Relaxed structures from a DFT study of an adlayer of C6H6 on Si-terminated tetragonal MoSi2(112)

They can include metastable forms and reference structures, such as a clean host or a free molecule. Learned potentials proposed many of the starting structures, and made any amorphous part.

A slab (C12H12Mo32Si80), relaxed in rev-vdW-DF2 with the first 64 atoms held:
136
Lattice="12.8556 0 0 -0.0108 12.8556 0 0 0 25" pbc="T T F"
Si 0.033 0.033 6
Si 6.461 0.033 6
Si 3.244 3.247 6
Si 9.672 3.247 6
Si 0.028 6.461 6
Si 6.456 6.461 6
Si 3.239 9.675 6
Si 9.667 9.675 6
Si 4.03 0.817 6.673
Si 10.458 0.817 6.673
Si 0.814 4.031 6.673
Si 7.242 4.031 6.673
Si 4.025 7.245 6.673
Si 10.453 7.245 6.673
Si 0.808 10.459 6.673
Si 7.236 10.459 6.673
Mo 1.63 1.631 7.321
Mo 8.058 1.631 7.321
Mo 4.841 4.845 7.321
Mo 11.269 4.845 7.321
Mo 1.624 8.059 7.321
Mo 8.052 8.059 7.321
Mo 4.836 11.273 7.321
Mo 11.263 11.273 7.321
Si 5.657 2.445 7.968
Si 12.085 2.445 7.968
Si 2.44 5.659 7.968
Si 8.868 5.659 7.968
Si 5.652 8.873 7.968
Si 12.079 8.873 7.968
Si 2.435 12.087 7.968
Si 8.863 12.087 7.968
Si 0.015 0.015 8.641
Si 6.443 0.015 8.641
Si 3.226 3.229 8.641
Si 9.654 3.229 8.641
Si 0.01 6.443 8.641
Si 6.438 6.443 8.641
Si 3.221 9.657 8.641
Si 9.649 9.657 8.641
Mo 4.042 0.829 9.289
Mo 10.47 0.829 9.289
Mo 0.826 4.043 9.289
Mo 7.253 4.043 9.289
Mo 4.037 7.257 9.289
Mo 10.465 7.257 9.289
Mo 0.82 10.471 9.289
Mo 7.248 10.471 9.289
Si 1.642 1.643 9.937
Si 8.069 1.643 9.937
Si 4.853 4.857 9.937
Si 11.281 4.857 9.937
Si 1.636 8.071 9.937
Si 8.064 8.071 9.937
Si 4.847 11.285 9.937
Si 11.275 11.285 9.937
Si 5.639 2.427 10.609
Si 12.066 2.427 10.609
Si 2.422 5.641 10.609
Si 8.85 5.641 10.609
Si 5.633 8.855 10.609
Si 12.061 8.855 10.609
Si 2.417 12.069 10.609
Si 8.845 12.069 10.609
Mo 6.446 0.017 11.246
Mo 9.663 3.239 11.241
Mo 0.022 0.021 11.268
Mo 3.233 3.238 11.252
Mo 6.445 6.448 11.271
Mo 0.016 6.451 11.259
Mo 3.227 9.665 11.255
Mo 9.661 9.659 11.252
Si 4.026 0.815 11.847
Si 0.807 4.026 11.832
Si 4.01 7.252 11.831
Si 10.438 7.251 11.847
Si 0.809 10.446 11.844
Si 7.231 10.454 11.845
Si 10.462 0.806 11.859
Si 7.236 4.032 11.862
Si 1.641 1.619 12.73
Si 8.071 1.64 12.739
Si 4.859 4.83 12.749
Si 11.291 4.853 12.696
Si 8.058 8.06 12.747
Si 4.839 11.266 12.735
Si 1.632 8.066 12.775
Si 11.253 11.285 12.765
Mo 5.629 2.403 13.16
Mo 12.042 2.412 13.165
Mo 2.4 5.611 13.164
Mo 8.835 5.611 13.174
Mo 5.614 8.836 13.174
Mo 12.035 8.832 13.176
Mo 2.396 12.053 13.174
Mo 8.824 12.057 13.154
Si 9.722 3.282 13.811
Si 6.488 0.018 13.852
Si 12.831 0.053 13.875
Si 3.274 3.218 13.851
Si 0.054 6.427 13.862
Si 6.491 6.401 13.878
Si 3.221 9.65 13.861
Si 9.671 9.653 13.852
Si 4.087 0.678 14.313
Si 0.87 3.86 14.297
Si 4.094 7.066 14.276
Si 10.515 7.059 14.318
Si 7.251 10.37 14.311
Si 0.689 10.484 14.309
Si 10.217 0.906 14.482
Si 7.366 3.743 14.489
C 9.855 1.306 16.425
C 7.775 3.393 16.435
C 10.167 2.738 16.65
C 8.417 0.999 16.669
C 7.465 1.955 16.675
C 9.21 3.7 16.655
H 6.42 1.681 16.843
H 11.217 3.016 16.772
H 9.494 4.748 16.786
H 8.131 12.81 16.834
H 10.53 0.631 16.977
H 7.107 4.07 16.993
H 1.119 2.763 17.244
H 3.605 2.878 17.239
C 1.619 3.733 17.286
C 3.018 3.797 17.294
C 0.864 4.912 17.366
H 12.629 4.862 17.37
C 3.655 5.035 17.372
H 4.747 5.088 17.369
C 1.505 6.149 17.448
C 2.9 6.21 17.448
H 0.916 7.067 17.501
H 3.402 7.177 17.517

A slab (C12H12Mo32Si80), relaxed in rev-vdW-DF2 with the first 64 atoms held:
136
Lattice="12.8556 0 0 -0.0108 12.8556 0 0 0 25" pbc="T T F"
Si 0.033 0.033 6
Si 6.461 0.033 6
Si 3.244 3.247 6
Si 9.672 3.247 6
Si 0.028 6.461 6
Si 6.456 6.461 6
Si 3.239 9.675 6
Si 9.667 9.675 6
Si 4.03 0.817 6.673
Si 10.458 0.817 6.673
Si 0.814 4.031 6.673
Si 7.242 4.031 6.673
Si 4.025 7.245 6.673
Si 10.453 7.245 6.673
Si 0.808 10.459 6.673
Si 7.236 10.459 6.673
Mo 1.63 1.631 7.321
Mo 8.058 1.631 7.321
Mo 4.841 4.845 7.321
Mo 11.269 4.845 7.321
Mo 1.624 8.059 7.321
Mo 8.052 8.059 7.321
Mo 4.836 11.273 7.321
Mo 11.263 11.273 7.321
Si 5.657 2.445 7.968
Si 12.085 2.445 7.968
Si 2.44 5.659 7.968
Si 8.868 5.659 7.968
Si 5.652 8.873 7.968
Si 12.079 8.873 7.968
Si 2.435 12.087 7.968
Si 8.863 12.087 7.968
Si 0.015 0.015 8.641
Si 6.443 0.015 8.641
Si 3.226 3.229 8.641
Si 9.654 3.229 8.641
Si 0.01 6.443 8.641
Si 6.438 6.443 8.641
Si 3.221 9.657 8.641
Si 9.649 9.657 8.641
Mo 4.042 0.829 9.289
Mo 10.47 0.829 9.289
Mo 0.826 4.043 9.289
Mo 7.253 4.043 9.289
Mo 4.037 7.257 9.289
Mo 10.465 7.257 9.289
Mo 0.82 10.471 9.289
Mo 7.248 10.471 9.289
Si 1.642 1.643 9.937
Si 8.069 1.643 9.937
Si 4.853 4.857 9.937
Si 11.281 4.857 9.937
Si 1.636 8.071 9.937
Si 8.064 8.071 9.937
Si 4.847 11.285 9.937
Si 11.275 11.285 9.937
Si 5.639 2.427 10.609
Si 12.066 2.427 10.609
Si 2.422 5.641 10.609
Si 8.85 5.641 10.609
Si 5.633 8.855 10.609
Si 12.061 8.855 10.609
Si 2.417 12.069 10.609
Si 8.845 12.069 10.609
Mo 0.019 0.016 11.249
Mo 3.236 3.238 11.241
Mo 6.448 0.025 11.262
Mo 9.658 3.24 11.258
Mo 0.017 6.447 11.269
Mo 6.447 6.449 11.258
Mo 3.232 9.66 11.253
Mo 9.656 9.662 11.255
Si 10.452 0.818 11.833
Si 7.237 4.028 11.846
Si 4.01 7.25 11.847
Si 10.44 7.249 11.844
Si 0.804 10.454 11.847
Si 7.226 10.451 11.829
Si 4.035 0.804 11.858
Si 0.809 4.032 11.862
Si 1.645 1.64 12.738
Si 8.066 1.62 12.738
Si 11.287 4.829 12.745
Si 4.866 4.852 12.702
Si 1.631 8.06 12.743
Si 11.268 11.264 12.729
Si 8.061 8.06 12.761
Si 4.83 11.286 12.78
Mo 5.612 2.411 13.17
Mo 12.058 2.402 13.157
Mo 2.408 5.612 13.173
Mo 8.828 5.614 13.18
Mo 5.609 8.834 13.174
Mo 12.041 8.835 13.176
Mo 2.397 12.056 13.154
Mo 8.822 12.052 13.161
Si 3.292 3.28 13.81
Si 0.067 0.017 13.857
Si 6.413 0.035 13.868
Si 9.703 3.214 13.86
Si 0.068 6.399 13.874
Si 6.477 6.431 13.859
Si 9.66 9.648 13.858
Si 3.247 9.653 13.852
Si 10.521 0.666 14.278
Si 7.29 3.852 14.319
Si 10.55 7.042 14.305
Si 4.088 7.063 14.318
Si 0.83 10.362 14.314
Si 7.205 10.417 14.291
Si 3.806 0.893 14.481
Si 0.941 3.734 14.488
C 3.43 1.303 16.425
C 1.342 3.383 16.431
C 1.991 0.991 16.66
C 1.036 1.943 16.665
C 3.736 2.737 16.654
C 2.775 3.694 16.658
H 12.847 1.667 16.828
H 4.783 3.025 16.785
H 3.055 4.742 16.795
H 1.708 12.8 16.82
H 4.098 0.63 16.988
H 0.666 4.056 16.984
H 5.591 11.44 17.133
H 6.487 0.921 17.236
C 6.666 11.621 17.225
C 7.17 0.071 17.283
H 7.16 9.514 17.259
C 7.55 10.534 17.278
C 8.544 0.29 17.392
H 8.93 1.312 17.427
C 8.926 10.758 17.404
H 9.614 9.911 17.451
C 9.415 12.062 17.455
H 10.49 12.236 17.542

A slab (C18H18Mo32Si80), relaxed in rev-vdW-DF2 with the first 64 atoms held:
148
Lattice="12.8556 0 0 -0.0108 12.8556 0 0 0 25" pbc="T T F"
Si 0.033 0.033 6
Si 6.461 0.033 6
Si 3.244 3.247 6
Si 9.672 3.247 6
Si 0.028 6.461 6
Si 6.456 6.461 6
Si 3.239 9.675 6
Si 9.667 9.675 6
Si 4.03 0.817 6.673
Si 10.458 0.817 6.673
Si 0.814 4.031 6.673
Si 7.242 4.031 6.673
Si 4.025 7.245 6.673
Si 10.453 7.245 6.673
Si 0.808 10.459 6.673
Si 7.236 10.459 6.673
Mo 1.63 1.631 7.321
Mo 8.058 1.631 7.321
Mo 4.841 4.845 7.321
Mo 11.269 4.845 7.321
Mo 1.624 8.059 7.321
Mo 8.052 8.059 7.321
Mo 4.836 11.273 7.321
Mo 11.263 11.273 7.321
Si 5.657 2.445 7.968
Si 12.085 2.445 7.968
Si 2.44 5.659 7.968
Si 8.868 5.659 7.968
Si 5.652 8.873 7.968
Si 12.079 8.873 7.968
Si 2.435 12.087 7.968
Si 8.863 12.087 7.968
Si 0.015 0.015 8.641
Si 6.443 0.015 8.641
Si 3.226 3.229 8.641
Si 9.654 3.229 8.641
Si 0.01 6.443 8.641
Si 6.438 6.443 8.641
Si 3.221 9.657 8.641
Si 9.649 9.657 8.641
Mo 4.042 0.829 9.289
Mo 10.47 0.829 9.289
Mo 0.826 4.043 9.289
Mo 7.253 4.043 9.289
Mo 4.037 7.257 9.289
Mo 10.465 7.257 9.289
Mo 0.82 10.471 9.289
Mo 7.248 10.471 9.289
Si 1.642 1.643 9.937
Si 8.069 1.643 9.937
Si 4.853 4.857 9.937
Si 11.281 4.857 9.937
Si 1.636 8.071 9.937
Si 8.064 8.071 9.937
Si 4.847 11.285 9.937
Si 11.275 11.285 9.937
Si 5.639 2.427 10.609
Si 12.066 2.427 10.609
Si 2.422 5.641 10.609
Si 8.85 5.641 10.609
Si 5.633 8.855 10.609
Si 12.061 8.855 10.609
Si 2.417 12.069 10.609
Si 8.845 12.069 10.609
Mo 0.017 0.026 11.233
Mo 6.447 0.018 11.23
Mo 6.448 6.444 11.233
Mo 3.224 3.228 11.256
Mo 9.66 3.234 11.274
Mo 0.009 6.442 11.256
Mo 3.213 9.649 11.263
Mo 9.648 9.654 11.256
Si 0.799 4.034 11.849
Si 10.458 7.229 11.848
Si 4.025 0.819 11.873
Si 10.447 0.818 11.872
Si 7.242 4.019 11.871
Si 4.013 7.25 11.872
Si 0.814 10.447 11.871
Si 7.238 10.453 11.873
Si 1.654 1.625 12.701
Si 8.046 8.083 12.699
Si 4.843 11.279 12.745
Si 8.075 1.648 12.754
Si 11.265 4.841 12.763
Si 4.853 4.866 12.754
Si 1.627 8.06 12.795
Si 11.286 11.284 12.753
Mo 5.629 2.409 13.13
Mo 5.621 8.842 13.134
Mo 2.406 12.056 13.134
Mo 8.828 12.057 13.131
Mo 12.054 2.396 13.168
Mo 2.417 5.62 13.152
Mo 8.82 5.627 13.167
Mo 12.041 8.849 13.151
Si 0.096 0.074 13.816
Si 6.519 0.089 13.81
Si 6.499 6.52 13.815
Si 3.315 3.213 13.875
Si 9.666 3.239 13.885
Si 0.033 6.467 13.855
Si 3.245 9.68 13.879
Si 9.635 9.745 13.875
Si 0.901 3.865 14.289
Si 10.279 7.338 14.287
Si 4.132 0.581 14.481
Si 10.549 0.557 14.487
Si 6.994 4.113 14.485
Si 4.116 7.059 14.475
Si 0.636 10.54 14.473
Si 7.003 10.556 14.48
C 4.574 0.226 16.439
C 10.988 0.16 16.431
C 6.599 4.548 16.429
C 4.553 6.678 16.42
C 0.259 10.978 16.418
C 6.652 10.992 16.437
C 6.008 0.532 16.643
C 12.412 0.503 16.641
C 6.936 5.973 16.644
C 5.996 6.953 16.631
C 0.529 12.422 16.627
C 6.958 12.426 16.642
C 5.152 4.274 16.657
C 4.218 5.249 16.657
C 11.687 10.638 16.659
C 5.216 10.692 16.683
C 4.263 11.646 16.683
C 10.709 11.569 16.659
H 1.566 12.744 16.747
H 6.305 1.576 16.762
H 12.673 1.557 16.768
H 4.844 3.24 16.822
H 3.167 4.993 16.817
H 7.988 6.236 16.773
H 6.314 7.99 16.754
H 11.437 9.586 16.819
H 9.676 11.257 16.828
H 8.002 12.723 16.762
H 4.93 9.653 16.854
H 3.224 11.359 16.855
H 10.308 0.817 16.999
H 3.906 0.903 17
H 7.258 3.868 16.996
H 3.899 7.364 16.986
H 0.949 10.328 16.982
H 7.329 10.324 16.997

A slab (C18H18Mo32Si80), relaxed in rev-vdW-DF2 with the first 64 atoms held:
148
Lattice="12.8556 0 0 -0.0108 12.8556 0 0 0 25" pbc="T T F"
Si 0.033 0.033 6
Si 6.461 0.033 6
Si 3.244 3.247 6
Si 9.672 3.247 6
Si 0.028 6.461 6
Si 6.456 6.461 6
Si 3.239 9.675 6
Si 9.667 9.675 6
Si 4.03 0.817 6.673
Si 10.458 0.817 6.673
Si 0.814 4.031 6.673
Si 7.242 4.031 6.673
Si 4.025 7.245 6.673
Si 10.453 7.245 6.673
Si 0.808 10.459 6.673
Si 7.236 10.459 6.673
Mo 1.63 1.631 7.321
Mo 8.058 1.631 7.321
Mo 4.841 4.845 7.321
Mo 11.269 4.845 7.321
Mo 1.624 8.059 7.321
Mo 8.052 8.059 7.321
Mo 4.836 11.273 7.321
Mo 11.263 11.273 7.321
Si 5.657 2.445 7.968
Si 12.085 2.445 7.968
Si 2.44 5.659 7.968
Si 8.868 5.659 7.968
Si 5.652 8.873 7.968
Si 12.079 8.873 7.968
Si 2.435 12.087 7.968
Si 8.863 12.087 7.968
Si 0.015 0.015 8.641
Si 6.443 0.015 8.641
Si 3.226 3.229 8.641
Si 9.654 3.229 8.641
Si 0.01 6.443 8.641
Si 6.438 6.443 8.641
Si 3.221 9.657 8.641
Si 9.649 9.657 8.641
Mo 4.042 0.829 9.289
Mo 10.47 0.829 9.289
Mo 0.826 4.043 9.289
Mo 7.253 4.043 9.289
Mo 4.037 7.257 9.289
Mo 10.465 7.257 9.289
Mo 0.82 10.471 9.289
Mo 7.248 10.471 9.289
Si 1.642 1.643 9.937
Si 8.069 1.643 9.937
Si 4.853 4.857 9.937
Si 11.281 4.857 9.937
Si 1.636 8.071 9.937
Si 8.064 8.071 9.937
Si 4.847 11.285 9.937
Si 11.275 11.285 9.937
Si 5.639 2.427 10.609
Si 12.066 2.427 10.609
Si 2.422 5.641 10.609
Si 8.85 5.641 10.609
Si 5.633 8.855 10.609
Si 12.061 8.855 10.609
Si 2.417 12.069 10.609
Si 8.845 12.069 10.609
Mo 9.666 3.234 11.236
Mo 9.662 9.662 11.236
Mo 0.022 0.022 11.269
Mo 6.438 0.014 11.258
Mo 3.229 3.234 11.251
Mo 6.434 6.44 11.259
Mo 0.014 6.451 11.266
Mo 3.222 9.666 11.256
Si 4.016 0.818 11.844
Si 0.819 4.006 11.843
Si 4.012 7.247 11.827
Si 0.817 10.436 11.85
Si 10.456 0.817 11.868
Si 7.235 4.035 11.866
Si 10.451 7.243 11.868
Si 7.229 10.463 11.867
Si 8.061 1.65 12.741
Si 11.262 4.876 12.698
Si 8.058 8.078 12.738
Si 11.257 11.304 12.699
Si 1.634 1.632 12.765
Si 4.85 4.828 12.759
Si 1.628 8.062 12.776
Si 4.846 11.258 12.752
Mo 8.837 5.629 13.132
Mo 8.831 12.057 13.131
Mo 5.633 2.406 13.157
Mo 12.032 2.414 13.176
Mo 2.404 5.615 13.155
Mo 5.631 8.834 13.151
Mo 12.028 8.84 13.177
Mo 2.398 12.044 13.177
Si 9.707 3.321 13.818
Si 9.703 9.748 13.817
Si 12.831 0.089 13.878
Si 3.233 3.242 13.853
Si 6.5 6.431 13.874
Si 12.833 6.508 13.872
Si 3.237 9.669 13.861
Si 6.499 12.853 13.873
Si 4.084 0.701 14.292
Si 0.605 4.133 14.292
Si 4.056 7.137 14.265
Si 0.563 10.58 14.301
Si 10.122 0.95 14.495
Si 7.317 3.853 14.474
Si 10.125 7.373 14.494
Si 7.315 10.271 14.475
C 9.765 1.367 16.445
C 7.728 3.498 16.428
C 9.775 7.795 16.446
C 7.743 9.931 16.428
C 9.184 10.203 16.649
C 8.319 1.095 16.68
C 7.387 2.071 16.675
C 10.106 2.791 16.669
C 9.168 3.773 16.654
C 8.329 7.527 16.683
C 7.401 8.506 16.678
C 10.119 9.218 16.666
H 6.336 1.818 16.833
H 11.159 3.051 16.802
H 9.484 4.811 16.782
H 6.349 8.261 16.834
H 11.173 9.478 16.798
H 9.503 11.24 16.774
H 8.011 0.062 16.851
H 8.02 6.493 16.851
H 10.426 0.682 17.003
H 7.07 4.19 16.982
H 10.434 7.108 17.004
H 7.086 10.625 16.98
H 1.534 8.141 17.226
H 4.016 8.295 17.241
C 3.686 4.898 17.35
H 0.429 5.91 17.329
C 1.519 5.982 17.32
C 4.307 6.147 17.305
H 5.397 6.215 17.313
C 2.136 7.231 17.27
C 3.532 7.315 17.258
H 1.806 3.839 17.395
H 4.288 3.987 17.375
C 2.292 4.816 17.356

A slab (C18H18Mo32Si80), relaxed in rev-vdW-DF2 with the first 64 atoms held:
148
Lattice="12.8556 0 0 -0.0108 12.8556 0 0 0 25" pbc="T T F"
Si 0.033 0.033 6
Si 6.461 0.033 6
Si 3.244 3.247 6
Si 9.672 3.247 6
Si 0.028 6.461 6
Si 6.456 6.461 6
Si 3.239 9.675 6
Si 9.667 9.675 6
Si 4.03 0.817 6.673
Si 10.458 0.817 6.673
Si 0.814 4.031 6.673
Si 7.242 4.031 6.673
Si 4.025 7.245 6.673
Si 10.453 7.245 6.673
Si 0.808 10.459 6.673
Si 7.236 10.459 6.673
Mo 1.63 1.631 7.321
Mo 8.058 1.631 7.321
Mo 4.841 4.845 7.321
Mo 11.269 4.845 7.321
Mo 1.624 8.059 7.321
Mo 8.052 8.059 7.321
Mo 4.836 11.273 7.321
Mo 11.263 11.273 7.321
Si 5.657 2.445 7.968
Si 12.085 2.445 7.968
Si 2.44 5.659 7.968
Si 8.868 5.659 7.968
Si 5.652 8.873 7.968
Si 12.079 8.873 7.968
Si 2.435 12.087 7.968
Si 8.863 12.087 7.968
Si 0.015 0.015 8.641
Si 6.443 0.015 8.641
Si 3.226 3.229 8.641
Si 9.654 3.229 8.641
Si 0.01 6.443 8.641
Si 6.438 6.443 8.641
Si 3.221 9.657 8.641
Si 9.649 9.657 8.641
Mo 4.042 0.829 9.289
Mo 10.47 0.829 9.289
Mo 0.826 4.043 9.289
Mo 7.253 4.043 9.289
Mo 4.037 7.257 9.289
Mo 10.465 7.257 9.289
Mo 0.82 10.471 9.289
Mo 7.248 10.471 9.289
Si 1.642 1.643 9.937
Si 8.069 1.643 9.937
Si 4.853 4.857 9.937
Si 11.281 4.857 9.937
Si 1.636 8.071 9.937
Si 8.064 8.071 9.937
Si 4.847 11.285 9.937
Si 11.275 11.285 9.937
Si 5.639 2.427 10.609
Si 12.066 2.427 10.609
Si 2.422 5.641 10.609
Si 8.85 5.641 10.609
Si 5.633 8.855 10.609
Si 12.061 8.855 10.609
Si 2.417 12.069 10.609
Si 8.845 12.069 10.609
Mo 6.43 0.021 11.242
Mo 6.441 6.448 11.233
Mo 0.015 6.454 11.235
Mo 0.024 0.014 11.267
Mo 3.224 3.225 11.255
Mo 9.65 3.227 11.262
Mo 9.662 9.644 11.251
Mo 3.224 9.662 11.27
Si 4.03 0.808 11.844
Si 10.458 0.817 11.859
Si 0.813 4.02 11.875
Si 7.248 4.021 11.871
Si 10.445 7.247 11.872
Si 4.032 7.251 11.881
Si 7.224 10.447 11.887
Si 0.788 10.466 11.85
Si 11.285 4.852 12.749
Si 1.653 8.054 12.699
Si 8.072 8.064 12.706
Si 4.839 11.267 12.742
Si 1.615 1.642 12.756
Si 8.062 1.635 12.777
Si 4.864 4.854 12.75
Si 11.255 11.288 12.779
Mo 2.411 5.63 13.133
Mo 8.838 5.626 13.134
Mo 8.831 12.062 13.056
Mo 5.621 2.419 13.164
Mo 12.044 2.422 13.152
Mo 5.643 8.84 13.166
Mo 12.046 8.825 13.175
Mo 2.397 12.051 13.186
Si 6.511 0.011 13.838
Si 0.096 6.498 13.814
Si 6.535 6.521 13.822
Si 0.007 0.059 13.871
Si 3.203 3.297 13.864
Si 9.663 3.263 13.879
Si 3.313 9.625 13.882
Si 9.683 9.691 13.851
Si 3.951 0.856 14.287
Si 0.901 10.251 14.295
Si 10.296 0.781 14.434
Si 0.6 4.117 14.487
Si 7.059 4.124 14.474
Si 10.566 6.949 14.493
Si 4.153 6.957 14.489
Si 7.343 10.447 14.525
C 9.874 0.307 16.373
C 6.696 4.548 16.426
C 0.274 4.555 16.439
C 4.57 6.592 16.441
C 10.998 6.59 16.444
C 7.828 11.006 16.456
C 8.431 0.573 16.608
C 0.549 5.997 16.648
C 6.976 5.989 16.64
C 10.214 11.738 16.605
C 7.491 12.443 16.644
H 8.119 1.612 16.747
C 5.269 4.213 16.673
C 11.704 4.216 16.693
C 4.296 5.147 16.677
C 10.727 5.146 16.689
C 5.996 6.929 16.653
C 12.422 6.934 16.658
C 9.283 10.756 16.651
H 11.271 11.487 16.738
H 5.013 3.162 16.834
H 3.261 4.843 16.848
H 1.587 6.315 16.768
H 8.015 6.302 16.761
H 6.26 7.982 16.783
H 12.683 7.989 16.782
H 10.524 0.993 16.944
H 11.454 3.166 16.866
H 9.693 4.84 16.864
H 9.6 9.731 16.866
H 6.448 12.698 16.851
H 0.969 3.9 16.991
H 7.386 3.895 16.989
H 3.89 7.256 17
H 10.315 7.251 17.005
H 7.206 10.352 17.089

A slab (C18H18Mo32Si80), relaxed in rev-vdW-DF2 with the first 64 atoms held:
148
Lattice="12.8556 0 0 -0.0108 12.8556 0 0 0 25" pbc="T T F"
Si 0.033 0.033 6
Si 6.461 0.033 6
Si 3.244 3.247 6
Si 9.672 3.247 6
Si 0.028 6.461 6
Si 6.456 6.461 6
Si 3.239 9.675 6
Si 9.667 9.675 6
Si 4.03 0.817 6.673
Si 10.458 0.817 6.673
Si 0.814 4.031 6.673
Si 7.242 4.031 6.673
Si 4.025 7.245 6.673
Si 10.453 7.245 6.673
Si 0.808 10.459 6.673
Si 7.236 10.459 6.673
Mo 1.63 1.631 7.321
Mo 8.058 1.631 7.321
Mo 4.841 4.845 7.321
Mo 11.269 4.845 7.321
Mo 1.624 8.059 7.321
Mo 8.052 8.059 7.321
Mo 4.836 11.273 7.321
Mo 11.263 11.273 7.321
Si 5.657 2.445 7.968
Si 12.085 2.445 7.968
Si 2.44 5.659 7.968
Si 8.868 5.659 7.968
Si 5.652 8.873 7.968
Si 12.079 8.873 7.968
Si 2.435 12.087 7.968
Si 8.863 12.087 7.968
Si 0.015 0.015 8.641
Si 6.443 0.015 8.641
Si 3.226 3.229 8.641
Si 9.654 3.229 8.641
Si 0.01 6.443 8.641
Si 6.438 6.443 8.641
Si 3.221 9.657 8.641
Si 9.649 9.657 8.641
Mo 4.042 0.829 9.289
Mo 10.47 0.829 9.289
Mo 0.826 4.043 9.289
Mo 7.253 4.043 9.289
Mo 4.037 7.257 9.289
Mo 10.465 7.257 9.289
Mo 0.82 10.471 9.289
Mo 7.248 10.471 9.289
Si 1.642 1.643 9.937
Si 8.069 1.643 9.937
Si 4.853 4.857 9.937
Si 11.281 4.857 9.937
Si 1.636 8.071 9.937
Si 8.064 8.071 9.937
Si 4.847 11.285 9.937
Si 11.275 11.285 9.937
Si 5.639 2.427 10.609
Si 12.066 2.427 10.609
Si 2.422 5.641 10.609
Si 8.85 5.641 10.609
Si 5.633 8.855 10.609
Si 12.061 8.855 10.609
Si 2.417 12.069 10.609
Si 8.845 12.069 10.609
Mo 3.235 3.237 11.247
Mo 6.441 6.444 11.249
Mo 9.657 9.666 11.241
Mo 0.022 0.022 11.26
Mo 6.45 0.02 11.271
Mo 9.665 3.232 11.252
Mo 0.015 6.451 11.271
Mo 3.227 9.668 11.253
Si 4.015 0.825 11.838
Si 10.443 0.823 11.848
Si 0.816 4.013 11.829
Si 7.236 4.026 11.848
Si 4.02 7.246 11.84
Si 0.803 10.455 11.832
Si 10.456 7.235 11.859
Si 7.23 10.46 11.862
Si 8.062 1.633 12.747
Si 4.845 4.838 12.734
Si 1.635 8.049 12.733
Si 8.064 8.067 12.737
Si 4.853 11.26 12.748
Si 11.287 11.283 12.699
Si 1.639 1.639 12.78
Si 11.257 4.858 12.76
Mo 5.618 2.408 13.176
Mo 12.041 2.405 13.176
Mo 2.402 5.625 13.166
Mo 8.831 5.628 13.156
Mo 5.623 8.831 13.161
Mo 12.034 8.84 13.167
Mo 2.395 12.04 13.173
Mo 8.831 12.04 13.176
Si 3.223 3.228 13.847
Si 9.715 9.709 13.808
Si 0.058 0.004 13.866
Si 9.679 3.227 13.852
Si 6.485 6.444 13.856
Si 12.829 6.483 13.88
Si 3.268 9.646 13.851
Si 6.486 12.826 13.877
Si 4.109 0.633 14.291
Si 10.518 0.639 14.321
Si 7.26 3.936 14.318
Si 0.7 4.067 14.286
Si 4.083 7.1 14.295
Si 0.856 10.29 14.293
Si 10.213 7.333 14.481
Si 7.362 10.168 14.491
C 9.849 7.727 16.427
C 7.773 9.818 16.438
C 8.411 7.422 16.671
C 7.461 8.38 16.677
C 10.163 9.158 16.657
C 9.208 10.123 16.661
H 8.133 6.377 16.829
H 6.414 8.108 16.84
H 11.213 9.436 16.777
H 9.494 11.17 16.791
H 2.201 2.247 16.854
H 4.421 3.371 17.038
H 10.523 7.049 16.977
H 7.106 10.496 16.996
C 2.26 3.307 17.112
H 1.147 8.971 17.129
H 3.64 9.052 17.056
C 3.503 3.936 17.214
C 3.068 9.964 17.242
H 0.113 3.54 17.259
C 1.083 4.04 17.313
C 1.669 9.92 17.276
C 3.73 11.177 17.432
H 4.82 11.217 17.39
C 3.569 5.296 17.52
C 0.939 11.09 17.512
H 12.703 11.058 17.545
C 1.155 5.402 17.63
H 4.54 5.79 17.6
C 2.396 6.027 17.731
C 1.604 12.3 17.714
C 2.998 12.344 17.67
H 3.532 0.434 17.831
H 0.238 5.972 17.797
H 1.042 0.355 17.904
H 2.453 7.087 17.984
